Relaxed structures from a DFT study of Al(CH3)Cl adsorbed on Rh(211)

They can include metastable forms and reference structures, such as a clean host or a free molecule. Learned potentials proposed many of the starting structures, and made any amorphous part.

A slab (AlCClH3Rh72), relaxed in rev-vdW-DF2 with the first 36 atoms held:
78
Lattice="10.4379 0 0 -2.0876 10.227 0 0 0 25" pbc="T T F"
Rh 9.394 0.852 6
Rh 7.307 2.557 6
Rh 5.219 4.261 6
Rh 3.131 5.966 6
Rh 1.044 7.67 6
Rh -1.044 9.375 6
Rh 3.479 0 6.778
Rh 1.392 1.704 6.778
Rh -0.696 3.409 6.778
Rh 7.654 5.114 6.778
Rh 5.567 6.818 6.778
Rh 3.479 8.523 6.778
Rh 5.915 0.852 7.556
Rh 3.827 2.557 7.556
Rh 1.74 4.261 7.556
Rh -0.348 5.966 7.556
Rh 8.002 7.67 7.556
Rh 5.915 9.375 7.556
Rh 0 0 8.334
Rh 8.35 1.704 8.334
Rh 6.263 3.409 8.334
Rh 4.175 5.114 8.334
Rh 2.088 6.818 8.334
Rh 0 8.523 8.334
Rh 2.436 0.852 9.112
Rh 0.348 2.557 9.112
Rh 8.698 4.261 9.112
Rh 6.611 5.966 9.112
Rh 4.523 7.67 9.112
Rh 2.436 9.375 9.112
Rh 6.959 0 9.89
Rh 4.871 1.704 9.89
Rh 2.783 3.409 9.89
Rh 0.696 5.114 9.89
Rh -1.392 6.818 9.89
Rh 6.959 8.523 9.89
Rh 9.384 0.842 10.648
Rh 5.211 4.243 10.641
Rh 1.023 7.659 10.641
Rh 7.294 2.541 10.654
Rh 3.121 5.956 10.652
Rh -1.058 9.36 10.654
Rh 1.373 1.683 11.397
Rh 9.725 3.387 11.4
Rh 7.636 5.091 11.394
Rh 5.546 6.796 11.404
Rh 3.459 8.501 11.404
Rh 1.37 10.205 11.395
Rh 5.904 0.855 12.18
Rh 3.817 2.566 12.19
Rh 1.746 4.258 12.198
Rh -0.331 5.953 12.212
Rh 8.005 7.663 12.183
Rh 5.919 9.383 12.167
Rh 8.342 1.7 13.038
Rh 6.256 3.406 13.029
Rh 4.203 5.096 13.034
Rh 2.068 6.852 13.022
Rh -0.004 8.523 13.032
Rh 8.345 10.223 13.037
Rh 2.426 0.83 13.689
Rh 0.315 2.525 13.682
Rh 8.663 4.249 13.689
Rh 6.615 5.961 13.705
Rh 4.527 7.682 13.728
Rh 2.425 9.389 13.707
Rh 4.826 1.679 14.42
Rh 9.007 6.778 14.422
Rh 6.928 8.486 14.414
Rh 4.834 10.197 14.414
Rh 2.715 3.373 14.496
Rh 0.657 5.073 14.481
Al 3.08 5.932 15.109
C 1.376 3.648 16.159
H 0.786 2.734 16.32
H 0.681 4.525 16.398
H 2.163 3.749 16.927
Cl 3.458 6.405 17.15

A slab (AlCClH3Rh72), relaxed in rev-vdW-DF2 with the first 36 atoms held:
78
Lattice="10.4379 0 0 -2.0876 10.227 0 0 0 25" pbc="T T F"
Rh 9.394 0.852 6
Rh 7.307 2.557 6
Rh 5.219 4.261 6
Rh 3.131 5.966 6
Rh 1.044 7.67 6
Rh -1.044 9.375 6
Rh 3.479 0 6.778
Rh 1.392 1.704 6.778
Rh -0.696 3.409 6.778
Rh 7.654 5.114 6.778
Rh 5.567 6.818 6.778
Rh 3.479 8.523 6.778
Rh 5.915 0.852 7.556
Rh 3.827 2.557 7.556
Rh 1.74 4.261 7.556
Rh -0.348 5.966 7.556
Rh 8.002 7.67 7.556
Rh 5.915 9.375 7.556
Rh 0 0 8.334
Rh 8.35 1.704 8.334
Rh 6.263 3.409 8.334
Rh 4.175 5.114 8.334
Rh 2.088 6.818 8.334
Rh 0 8.523 8.334
Rh 2.436 0.852 9.112
Rh 0.348 2.557 9.112
Rh 8.698 4.261 9.112
Rh 6.611 5.966 9.112
Rh 4.523 7.67 9.112
Rh 2.436 9.375 9.112
Rh 6.959 0 9.89
Rh 4.871 1.704 9.89
Rh 2.783 3.409 9.89
Rh 0.696 5.114 9.89
Rh -1.392 6.818 9.89
Rh 6.959 8.523 9.89
Rh 9.373 0.841 10.641
Rh 5.209 4.251 10.648
Rh 1.036 7.652 10.641
Rh 7.293 2.542 10.654
Rh 3.119 5.95 10.654
Rh -1.054 9.365 10.652
Rh 1.371 1.683 11.404
Rh 9.721 3.387 11.395
Rh 7.636 5.092 11.397
Rh 5.55 6.795 11.4
Rh 3.461 8.499 11.393
Rh 1.371 10.205 11.404
Rh 5.917 0.845 12.183
Rh 3.831 2.564 12.167
Rh 1.728 4.263 12.18
Rh -0.359 5.975 12.19
Rh 8.008 7.667 12.198
Rh 5.932 9.362 12.212
Rh 10.418 0.034 13.022
Rh 8.346 1.704 13.032
Rh 6.257 3.405 13.037
Rh 4.167 5.109 13.038
Rh 2.081 6.815 13.029
Rh 0.028 8.505 13.034
Rh 2.439 0.863 13.728
Rh 0.338 2.571 13.707
Rh 8.688 4.239 13.688
Rh 6.578 5.934 13.682
Rh 4.488 7.658 13.689
Rh 2.44 9.37 13.705
Rh 4.841 1.668 14.414
Rh 2.746 3.378 14.414
Rh 0.65 5.088 14.42
Rh 4.832 10.187 14.422
Rh 8.977 6.782 14.495
Rh 6.919 8.482 14.481
Al -1.095 9.339 15.109
C 7.626 7.048 16.152
H 7.028 6.138 16.307
H 6.941 7.929 16.401
H 8.417 7.133 16.918
Cl -0.717 9.803 17.152

A slab (AlCClH3Rh72), relaxed in rev-vdW-DF2 with the first 36 atoms held:
78
Lattice="10.4379 0 0 -2.0876 10.227 0 0 0 25" pbc="T T F"
Rh 9.394 0.852 6
Rh 7.307 2.557 6
Rh 5.219 4.261 6
Rh 3.131 5.966 6
Rh 1.044 7.67 6
Rh -1.044 9.375 6
Rh 3.479 0 6.778
Rh 1.392 1.704 6.778
Rh -0.696 3.409 6.778
Rh 7.654 5.114 6.778
Rh 5.567 6.818 6.778
Rh 3.479 8.523 6.778
Rh 5.915 0.852 7.556
Rh 3.827 2.557 7.556
Rh 1.74 4.261 7.556
Rh -0.348 5.966 7.556
Rh 8.002 7.67 7.556
Rh 5.915 9.375 7.556
Rh 0 0 8.334
Rh 8.35 1.704 8.334
Rh 6.263 3.409 8.334
Rh 4.175 5.114 8.334
Rh 2.088 6.818 8.334
Rh 0 8.523 8.334
Rh 2.436 0.852 9.112
Rh 0.348 2.557 9.112
Rh 8.698 4.261 9.112
Rh 6.611 5.966 9.112
Rh 4.523 7.67 9.112
Rh 2.436 9.375 9.112
Rh 6.959 0 9.89
Rh 4.871 1.704 9.89
Rh 2.783 3.409 9.89
Rh 0.696 5.114 9.89
Rh -1.392 6.818 9.89
Rh 6.959 8.523 9.89
Rh 9.372 0.846 10.63
Rh 1.042 7.647 10.632
Rh -1.056 9.358 10.64
Rh 7.29 2.547 10.655
Rh 5.214 4.253 10.652
Rh 3.126 5.947 10.653
Rh 1.375 1.674 11.415
Rh 9.727 3.386 11.402
Rh 7.637 5.096 11.407
Rh 5.553 6.795 11.404
Rh 3.461 8.501 11.401
Rh 1.367 10.204 11.413
Rh 5.913 0.851 12.18
Rh 3.826 2.551 12.176
Rh 1.741 4.257 12.18
Rh -0.353 5.973 12.189
Rh 7.995 7.673 12.202
Rh 5.92 9.368 12.191
Rh 10.41 0.022 12.98
Rh 8.347 1.711 13.026
Rh 4.18 5.105 13.048
Rh 2.106 6.811 13.023
Rh 0.035 8.491 12.983
Rh 6.261 3.413 13.052
Rh 0.342 2.554 13.707
Rh 8.689 4.246 13.698
Rh 6.625 5.978 13.714
Rh 4.51 7.652 13.694
Rh 2.435 9.366 13.705
Rh 2.415 0.819 13.803
Rh 4.836 1.659 14.421
Rh 2.75 3.36 14.418
Rh 0.675 5.06 14.41
Rh 4.82 10.193 14.412
Rh -1.341 6.821 14.506
Rh 6.919 8.538 14.496
Al -1.06 9.3 15.084
H 0.58 6.846 16.315
C -0.384 7.385 16.32
Cl 7.695 9.671 16.57
H -0.085 8.396 16.704
H -1.079 6.982 17.073

A slab (AlCClH3Rh72), relaxed in rev-vdW-DF2 with the first 36 atoms held:
78
Lattice="10.4379 0 0 -2.0876 10.227 0 0 0 25" pbc="T T F"
Rh 9.394 0.852 6
Rh 7.307 2.557 6
Rh 5.219 4.261 6
Rh 3.131 5.966 6
Rh 1.044 7.67 6
Rh -1.044 9.375 6
Rh 3.479 0 6.778
Rh 1.392 1.704 6.778
Rh -0.696 3.409 6.778
Rh 7.654 5.114 6.778
Rh 5.567 6.818 6.778
Rh 3.479 8.523 6.778
Rh 5.915 0.852 7.556
Rh 3.827 2.557 7.556
Rh 1.74 4.261 7.556
Rh -0.348 5.966 7.556
Rh 8.002 7.67 7.556
Rh 5.915 9.375 7.556
Rh 0 0 8.334
Rh 8.35 1.704 8.334
Rh 6.263 3.409 8.334
Rh 4.175 5.114 8.334
Rh 2.088 6.818 8.334
Rh 0 8.523 8.334
Rh 2.436 0.852 9.112
Rh 0.348 2.557 9.112
Rh 8.698 4.261 9.112
Rh 6.611 5.966 9.112
Rh 4.523 7.67 9.112
Rh 2.436 9.375 9.112
Rh 6.959 0 9.89
Rh 4.871 1.704 9.89
Rh 2.783 3.409 9.89
Rh 0.696 5.114 9.89
Rh -1.392 6.818 9.89
Rh 6.959 8.523 9.89
Rh 7.29 2.545 10.639
Rh -1.049 9.358 10.639
Rh 9.383 0.838 10.653
Rh 5.205 4.246 10.655
Rh 3.121 5.952 10.651
Rh 1.035 7.651 10.658
Rh 1.366 1.68 11.408
Rh 9.722 3.386 11.404
Rh 7.637 5.089 11.398
Rh 5.551 6.794 11.401
Rh 3.465 8.497 11.404
Rh 1.377 10.204 11.397
Rh 5.925 0.846 12.182
Rh 3.825 2.552 12.178
Rh 1.735 4.271 12.177
Rh -0.363 5.973 12.204
Rh 7.999 7.678 12.192
Rh 5.919 9.371 12.185
Rh 8.332 1.725 13.033
Rh 6.257 3.402 13.033
Rh 4.17 5.109 13.04
Rh 2.093 6.817 13.04
Rh 0.008 8.527 13.02
Rh -2.061 10.213 13.044
Rh 2.449 0.847 13.705
Rh 0.352 2.555 13.731
Rh 8.69 4.252 13.701
Rh 6.582 5.92 13.687
Rh 4.531 7.658 13.707
Rh 2.421 9.36 13.698
Rh 4.847 1.656 14.419
Rh 2.759 3.369 14.415
Rh 0.665 5.072 14.418
Rh 9.016 6.777 14.447
Rh 4.844 10.173 14.426
Rh 6.964 8.466 14.496
Al 9.275 0.753 15.147
C 8.03 7.809 16.204
H 8.698 6.869 16.324
H 8.587 8.633 16.67
H 7.152 7.521 16.807
Cl 9.791 1.345 17.127

A slab (AlCClH3Rh72), relaxed in rev-vdW-DF2 with the first 36 atoms held:
78
Lattice="10.4379 0 0 -2.0876 10.227 0 0 0 25" pbc="T T F"
Rh 9.394 0.852 6
Rh 7.307 2.557 6
Rh 5.219 4.261 6
Rh 3.131 5.966 6
Rh 1.044 7.67 6
Rh -1.044 9.375 6
Rh 3.479 0 6.778
Rh 1.392 1.704 6.778
Rh -0.696 3.409 6.778
Rh 7.654 5.114 6.778
Rh 5.567 6.818 6.778
Rh 3.479 8.523 6.778
Rh 5.915 0.852 7.556
Rh 3.827 2.557 7.556
Rh 1.74 4.261 7.556
Rh -0.348 5.966 7.556
Rh 8.002 7.67 7.556
Rh 5.915 9.375 7.556
Rh 0 0 8.334
Rh 8.35 1.704 8.334
Rh 6.263 3.409 8.334
Rh 4.175 5.114 8.334
Rh 2.088 6.818 8.334
Rh 0 8.523 8.334
Rh 2.436 0.852 9.112
Rh 0.348 2.557 9.112
Rh 8.698 4.261 9.112
Rh 6.611 5.966 9.112
Rh 4.523 7.67 9.112
Rh 2.436 9.375 9.112
Rh 6.959 0 9.89
Rh 4.871 1.704 9.89
Rh 2.783 3.409 9.89
Rh 0.696 5.114 9.89
Rh -1.392 6.818 9.89
Rh 6.959 8.523 9.89
Rh 9.377 0.841 10.639
Rh 5.209 4.249 10.649
Rh 1.037 7.655 10.638
Rh 7.293 2.543 10.655
Rh 3.122 5.946 10.657
Rh -1.06 9.361 10.656
Rh 1.371 1.681 11.402
Rh 9.723 3.386 11.399
Rh 7.638 5.088 11.403
Rh 5.552 6.796 11.4
Rh 3.46 8.498 11.398
Rh 1.367 10.203 11.405
Rh 5.912 0.85 12.179
Rh 3.824 2.567 12.172
Rh 1.724 4.27 12.201
Rh -0.346 5.972 12.191
Rh 8.015 7.651 12.207
Rh 5.925 9.372 12.179
Rh 10.421 0.023 13.043
Rh 8.345 1.699 13.032
Rh 6.258 3.406 13.04
Rh 4.179 5.115 13.041
Rh 2.087 6.816 13.022
Rh 0.021 8.517 13.04
Rh 2.439 0.85 13.723
Rh 0.341 2.555 13.7
Rh 8.672 4.222 13.691
Rh 6.6 5.957 13.701
Rh 4.5 7.659 13.695
Rh 2.444 9.372 13.704
Rh 4.84 1.668 14.415
Rh 2.761 3.366 14.417
Rh 6.916 8.488 14.42
Rh 4.842 10.18 14.418
Rh 0.688 5.057 14.457
Rh 9.005 6.814 14.479
Al -1.14 9.324 15.196
Cl -0.28 5.987 16.381
C -0.734 9.799 17.062
H 1.261 0.657 17.215
H 0.297 9.494 17.298
H -1.42 9.28 17.747
